Relaxed structures: Cm AlGa3N4(010) [wurtzite (11-20)] on F-43m BeTe(110)

2 cells of AlGa3N4(010) on 5 of BeTe(110), with [001] along [001]; the film is strained by +3.1% and −2.9% in the plane and −0.2% along its normal. The learned potential PET-MAD placed the film on the substrate, for up to three pairs of terminations. DFT then relaxed up to 6 Å on each side of the interface, with the rest of the substrate held and the rest of the film rigid, and the same atoms of each slab alone.

The interface (24 Al, 50 Be, 72 Ga, 96 N and 50 Te atoms), relaxed in r2SCAN+rVV10:
292
Lattice="0 5.6448 0 -19.9575 0 0 0 0 50.4" pbc="T T F"
Te -19.952 1.301 6.593
Te -15.961 1.301 6.593
Te -11.969 1.301 6.593
Te -7.978 1.301 6.593
Te -3.986 1.301 6.593
Be -17.957 2.413 7.234
Be -13.965 2.413 7.234
Be -9.974 2.413 7.234
Be -5.982 2.413 7.234
Be -1.99 2.413 7.234
Be -19.955 0.013 8.674
Be -15.964 0.013 8.674
Be -11.972 0.013 8.674
Be -7.981 0.013 8.674
Be -3.989 0.013 8.674
Te -17.959 4.237 8.757
Te -13.968 4.237 8.757
Te -9.976 4.237 8.757
Te -5.985 4.237 8.757
Te -1.993 4.237 8.757
Te -19.956 1.399 10.721
Te -15.964 1.399 10.721
Te -11.973 1.399 10.721
Te -7.981 1.399 10.721
Te -3.99 1.399 10.721
Be -17.96 2.812 10.747
Be -13.968 2.812 10.747
Be -9.977 2.812 10.747
Be -5.985 2.812 10.747
Be -1.994 2.812 10.747
Be -15.966 0 12.717
Be -11.975 0 12.717
Be -7.983 0 12.717
Be -3.991 0 12.717
Be 0 0 12.717
Te -17.962 4.234 12.717
Te -13.97 4.234 12.717
Te -9.979 4.234 12.717
Te -5.987 4.234 12.717
Te -1.996 4.234 12.717
Te -15.966 1.411 14.713
Te -11.975 1.411 14.713
Te -7.983 1.411 14.713
Te -3.991 1.411 14.713
Te 0 1.411 14.713
Be -17.962 2.822 14.713
Be -13.97 2.822 14.713
Be -9.979 2.822 14.713
Be -5.987 2.822 14.713
Be -1.996 2.822 14.713
Be -15.966 0 16.709
Be -11.975 0 16.709
Be -7.983 0 16.709
Be -3.991 0 16.709
Be 0 0 16.709
Te -17.962 4.234 16.709
Te -13.97 4.234 16.709
Te -9.979 4.234 16.709
Te -5.987 4.234 16.709
Te -1.996 4.234 16.709
Te -15.966 1.411 18.705
Te -11.975 1.411 18.705
Te -7.983 1.411 18.705
Te -3.991 1.411 18.705
Te 0 1.411 18.705
Be -17.962 2.822 18.705
Be -13.97 2.822 18.705
Be -9.979 2.822 18.705
Be -5.987 2.822 18.705
Be -1.996 2.822 18.705
Te -17.946 4.235 20.603
Te -2.017 4.203 20.637
Be -0.011 5.574 20.608
Be -7.963 0.035 20.739
Be -11.982 0.058 20.747
Te -13.954 4.247 20.707
Te -5.993 4.224 20.71
Te -9.973 4.309 20.697
Be -15.952 5.642 20.732
Be -3.995 5.621 20.731
Be -17.964 2.665 22.405
Be -2.026 2.656 22.486
Te -0.007 1.264 22.559
Be -5.941 2.825 22.707
Be -9.941 2.928 22.655
Te -4.002 1.303 22.81
Te -15.964 1.379 22.777
Te -8 1.49 22.779
Te -11.922 1.551 22.767
Be -14.016 2.934 22.758
Te -17.919 4.001 24.326
Te -1.933 3.93 24.447
Be -19.912 5.311 24.477
Te -6.115 4.25 24.666
Te -9.963 4.44 24.723
Te -13.924 4.489 24.65
Be -17.17 0.438 24.906
Be -12.193 0.359 24.93
Be -7.738 0.292 24.964
Be -2.837 0.355 24.974
Ga -0.319 0.776 26.323
N -9.575 3.008 26.322
N -17.213 0.839 26.439
N -2.417 0.888 26.394
N -7.338 0.967 26.427
N -12.122 1.103 26.381
Ga -7.594 2.897 26.425
Ga -5.371 0.919 26.605
Ga -10.25 1.187 26.57
Ga -17.97 2.676 26.601
Al -2.861 2.67 26.633
Al -12.958 2.798 26.557
Ga -15.339 0.833 26.68
N -19.793 2.543 26.728
N -4.674 2.613 26.664
N -14.688 2.503 26.766
Al -7.789 0.017 28.04
N -9.676 0.068 28.006
N -12.204 3.759 28.008
Ga -10.287 3.854 28.015
Al -17.884 5.549 28.016
Ga -12.79 5.64 27.99
Ga -2.839 5.57 28.021
Ga -15.358 3.627 28.093
Ga -5.296 3.678 28.087
N -2.332 3.696 28.109
Ga -0.382 3.671 28.078
N -17.263 3.754 28.059
N -7.256 3.839 28.068
N -19.741 5.506 28.074
N -14.691 5.452 28.124
N -4.793 5.528 28.087
N -17.271 0.861 29.588
Ga -15.331 0.89 29.647
N -7.285 0.92 29.621
N -2.304 0.946 29.606
Ga -0.352 0.887 29.594
N -12.235 0.985 29.586
Ga -10.313 0.972 29.64
Ga -17.852 2.762 29.644
Al -12.823 2.81 29.615
N -9.74 2.836 29.572
Ga -7.806 2.816 29.628
Ga -5.327 0.91 29.654
N -19.76 2.74 29.709
N -14.69 2.733 29.698
N -4.74 2.75 29.697
Al -2.85 2.772 29.665
Ga -15.322 3.726 31.218
N -12.263 3.726 31.191
Ga -5.334 3.736 31.229
N -2.314 3.717 31.222
Ga -0.367 3.743 31.221
N -17.247 3.783 31.204
Ga -10.33 3.761 31.198
N -7.278 3.803 31.21
N -19.706 5.589 31.214
Al -17.827 5.606 31.192
N -14.738 5.585 31.219
Ga -12.822 5.623 31.187
N -9.707 5.62 31.182
Al -7.818 5.629 31.201
N -4.774 5.589 31.22
Ga -2.834 5.607 31.199
N -17.269 0.896 32.781
Ga -15.327 0.92 32.78
Ga -10.325 0.91 32.78
N -7.29 0.896 32.781
Ga -5.348 0.92 32.78
Ga -0.346 0.91 32.78
N -12.262 0.969 32.781
N -2.283 0.969 32.781
N -19.741 2.776 32.78
Ga -17.811 2.793 32.781
N -14.704 2.769 32.78
Al -12.819 2.796 32.781
N -9.762 2.776 32.78
Ga -7.832 2.793 32.781
N -4.725 2.769 32.78
Al -2.84 2.796 32.781
Ga -15.314 3.733 34.358
N -12.28 3.719 34.359
Ga -10.337 3.743 34.358
Ga -5.336 3.733 34.358
N -2.301 3.719 34.359
Ga -0.358 3.743 34.358
N -17.251 3.791 34.359
N -7.273 3.791 34.359
N -19.693 5.592 34.358
Al -17.808 5.619 34.359
N -14.751 5.598 34.358
Ga -12.821 5.615 34.359
N -9.714 5.592 34.358
Al -7.83 5.619 34.359
N -4.773 5.598 34.358
Ga -2.842 5.615 34.359
N -17.269 0.896 35.937
Ga -15.327 0.92 35.936
Ga -10.325 0.91 35.936
N -7.29 0.896 35.937
Ga -5.348 0.92 35.936
Ga -0.346 0.91 35.936
N -12.262 0.969 35.937
N -2.283 0.969 35.937
N -19.741 2.776 35.936
Ga -17.811 2.793 35.937
N -14.704 2.769 35.936
Al -12.819 2.796 35.937
N -9.762 2.776 35.936
Ga -7.832 2.793 35.937
N -4.725 2.769 35.936
Al -2.84 2.796 35.937
Ga -15.314 3.733 37.514
N -12.28 3.719 37.515
Ga -10.337 3.743 37.514
Ga -5.336 3.733 37.514
N -2.301 3.719 37.515
Ga -0.358 3.743 37.514
N -17.251 3.791 37.515
N -7.273 3.791 37.515
N -19.693 5.592 37.514
Al -17.808 5.619 37.515
N -14.751 5.598 37.514
Ga -12.821 5.615 37.515
N -9.714 5.592 37.514
Al -7.83 5.619 37.515
N -4.773 5.598 37.514
Ga -2.842 5.615 37.515
N -17.269 0.896 39.093
Ga -15.327 0.92 39.092
Ga -10.325 0.91 39.092
N -7.29 0.896 39.093
Ga -5.348 0.92 39.092
Ga -0.346 0.91 39.092
N -12.262 0.969 39.093
N -2.283 0.969 39.093
N -19.741 2.776 39.092
Ga -17.811 2.793 39.093
N -14.704 2.769 39.092
Al -12.819 2.796 39.093
N -9.762 2.776 39.092
Ga -7.832 2.793 39.093
N -4.725 2.769 39.092
Al -2.84 2.796 39.093
Ga -15.317 3.744 40.644
Ga -5.338 3.744 40.644
Ga -10.339 3.752 40.648
Ga -0.36 3.752 40.648
Al -17.813 5.613 40.644
Ga -12.822 5.608 40.645
Al -7.834 5.613 40.644
Ga -2.843 5.608 40.645
N -12.285 3.71 40.664
N -2.306 3.71 40.664
N -17.253 3.784 40.668
N -7.274 3.784 40.668
N -19.7 5.609 40.677
N -14.754 5.614 40.683
N -9.721 5.609 40.677
N -4.776 5.614 40.683
N -17.26 0.898 42.234
N -7.281 0.898 42.234
N -12.256 0.976 42.249
N -2.277 0.976 42.249
Ga -15.326 0.947 42.3
Ga -10.322 0.938 42.301
Ga -5.348 0.947 42.3
Ga -0.344 0.938 42.301
N -19.731 2.785 42.254
Ga -17.808 2.775 42.285
N -14.696 2.785 42.256
Al -12.814 2.784 42.269
N -9.753 2.785 42.254
Ga -7.829 2.775 42.285
N -4.717 2.785 42.256
Al -2.836 2.784 42.269
Ga -15.416 3.934 43.602
Ga -5.438 3.934 43.602
Ga -10.431 3.953 43.607
Ga -0.452 3.953 43.607
Al -17.907 5.434 43.578
Ga -12.937 5.443 43.596
Al -7.929 5.434 43.578
Ga -2.958 5.443 43.596
N -12.24 3.736 43.757
N -2.262 3.736 43.757
N -17.222 3.782 43.797
N -7.243 3.782 43.797
N -19.66 5.625 43.825
N -9.682 5.625 43.825
N -14.739 0 43.862
N -4.761 0 43.862

The strained slab of Cm AlGa3N4(010) [wurtzite (11-20)] alone (24 Al, 72 Ga and 96 N atoms), relaxed in r2SCAN+rVV10:
192
Lattice="0 5.6448 0 -19.9575 0 0 0 0 30.72" pbc="T T F"
N -19.721 2.798 6.643
N -9.743 2.798 6.643
N -12.22 0.934 6.715
N -2.241 0.934 6.715
N -14.659 2.775 6.683
N -4.68 2.775 6.683
N -17.222 0.905 6.757
N -7.243 0.905 6.757
Ga -15.408 1.098 6.888
Ga -10.409 1.079 6.889
Ga -5.429 1.098 6.888
Ga -0.431 1.079 6.89
Ga -17.916 2.614 6.898
Al -12.903 2.589 6.924
Ga -7.937 2.614 6.898
Al -2.925 2.589 6.924
Ga -15.297 3.734 8.205
Ga -10.323 3.744 8.206
Ga -5.319 3.734 8.205
Ga -0.344 3.744 8.206
Al -17.792 5.589 8.238
Ga -12.806 5.573 8.224
Al -7.814 5.589 8.238
Ga -2.827 5.573 8.224
N -12.259 3.696 8.279
N -2.28 3.696 8.28
N -17.229 3.779 8.26
N -7.25 3.779 8.26
N -19.673 5.581 8.252
N -14.727 5.581 8.252
N -9.695 5.581 8.252
N -4.748 5.581 8.252
N -12.249 0.937 9.846
N -2.27 0.937 9.846
N -19.728 2.77 9.828
N -14.698 2.762 9.834
N -9.749 2.77 9.828
N -4.72 2.762 9.834
N -17.262 0.867 9.853
Ga -15.318 0.905 9.854
Ga -10.314 0.901 9.857
N -7.283 0.867 9.853
Ga -5.34 0.905 9.854
Ga -0.336 0.901 9.857
Ga -17.798 2.766 9.859
Al -12.812 2.765 9.866
Ga -7.819 2.766 9.859
Al -2.834 2.765 9.866
Ga -15.299 3.713 11.411
N -12.269 3.699 11.423
Ga -10.327 3.721 11.41
Ga -5.32 3.713 11.411
N -2.29 3.699 11.423
Ga -0.348 3.721 11.41
N -17.234 3.77 11.42
N -7.255 3.77 11.42
N -19.682 5.573 11.417
Al -17.798 5.594 11.419
N -14.737 5.577 11.417
Ga -12.811 5.592 11.416
N -9.703 5.573 11.417
Al -7.819 5.594 11.419
N -4.759 5.577 11.417
Ga -2.832 5.592 11.416
N -17.258 0.875 12.991
Ga -15.316 0.899 12.991
N -12.252 0.948 12.992
Ga -10.315 0.889 12.991
N -7.28 0.875 12.991
Ga -5.337 0.899 12.991
N -2.273 0.948 12.992
Ga -0.336 0.889 12.991
N -14.693 2.748 12.991
N -4.714 2.748 12.991
N -19.73 2.755 12.991
Ga -17.8 2.772 12.992
Al -12.808 2.776 12.991
N -9.752 2.755 12.991
Ga -7.821 2.772 12.992
Al -2.83 2.776 12.991
Ga -15.304 3.712 14.569
N -12.269 3.698 14.569
Ga -10.327 3.722 14.569
Ga -5.325 3.712 14.569
N -2.29 3.698 14.569
Ga -0.348 3.722 14.569
N -17.241 3.77 14.57
N -7.262 3.77 14.57
N -19.682 5.571 14.569
Al -17.798 5.598 14.569
N -14.741 5.577 14.569
Ga -12.811 5.595 14.57
N -9.704 5.571 14.569
Al -7.819 5.598 14.569
N -4.762 5.577 14.569
Ga -2.832 5.595 14.57
N -17.258 0.875 16.147
Ga -15.316 0.899 16.147
N -12.252 0.948 16.148
Ga -10.315 0.889 16.147
N -7.28 0.875 16.147
Ga -5.337 0.899 16.147
N -2.273 0.948 16.148
Ga -0.336 0.889 16.147
N -14.693 2.748 16.147
N -4.714 2.748 16.147
N -19.73 2.755 16.147
Ga -17.8 2.772 16.148
Al -12.808 2.776 16.147
N -9.752 2.755 16.147
Ga -7.821 2.772 16.148
Al -2.83 2.776 16.147
Ga -15.304 3.712 17.725
N -12.269 3.698 17.725
Ga -10.327 3.722 17.725
Ga -5.325 3.712 17.725
N -2.29 3.698 17.725
Ga -0.348 3.722 17.725
N -17.241 3.77 17.726
N -7.262 3.77 17.726
N -19.682 5.571 17.725
Al -17.798 5.598 17.725
N -14.741 5.577 17.725
Ga -12.811 5.595 17.726
N -9.704 5.571 17.725
Al -7.819 5.598 17.725
N -4.762 5.577 17.725
Ga -2.832 5.595 17.726
N -17.258 0.875 19.303
Ga -15.316 0.899 19.303
N -12.252 0.948 19.304
Ga -10.315 0.889 19.303
N -7.28 0.875 19.303
Ga -5.337 0.899 19.303
N -2.273 0.948 19.304
Ga -0.336 0.889 19.303
N -14.693 2.748 19.303
N -4.714 2.748 19.303
N -19.73 2.755 19.303
Ga -17.8 2.772 19.304
Al -12.808 2.776 19.303
N -9.752 2.755 19.303
Ga -7.821 2.772 19.304
Al -2.83 2.776 19.303
Ga -15.306 3.723 20.854
N -12.275 3.689 20.875
Ga -10.329 3.731 20.858
Ga -5.328 3.723 20.854
N -2.296 3.689 20.875
Ga -0.35 3.731 20.858
N -17.243 3.763 20.878
N -7.264 3.763 20.878
N -19.689 5.588 20.888
Al -17.802 5.592 20.854
N -14.744 5.593 20.894
Ga -12.811 5.587 20.856
N -9.71 5.588 20.888
Al -7.823 5.592 20.854
N -4.765 5.593 20.894
Ga -2.832 5.587 20.856
N -17.249 0.877 22.445
N -7.271 0.877 22.445
Ga -15.316 0.926 22.51
Ga -10.312 0.917 22.511
Ga -5.337 0.926 22.51
Ga -0.333 0.917 22.511
N -12.245 0.955 22.459
N -2.267 0.955 22.459
N -19.721 2.764 22.465
Ga -17.797 2.754 22.495
N -14.686 2.764 22.467
Al -12.804 2.763 22.479
N -9.742 2.764 22.465
Ga -7.819 2.754 22.495
N -4.707 2.764 22.467
Al -2.825 2.763 22.479
Ga -15.406 3.913 23.812
Ga -10.42 3.932 23.818
Ga -5.427 3.913 23.812
Ga -0.442 3.932 23.818
Al -17.897 5.413 23.788
Ga -12.927 5.422 23.806
Al -7.918 5.413 23.788
Ga -2.948 5.422 23.806
N -12.23 3.715 23.968
N -2.251 3.715 23.968
N -17.212 3.761 24.008
N -7.233 3.761 24.008
N -19.65 5.604 24.036
N -9.671 5.604 24.036
N -14.729 5.624 24.073
N -4.75 5.624 24.073
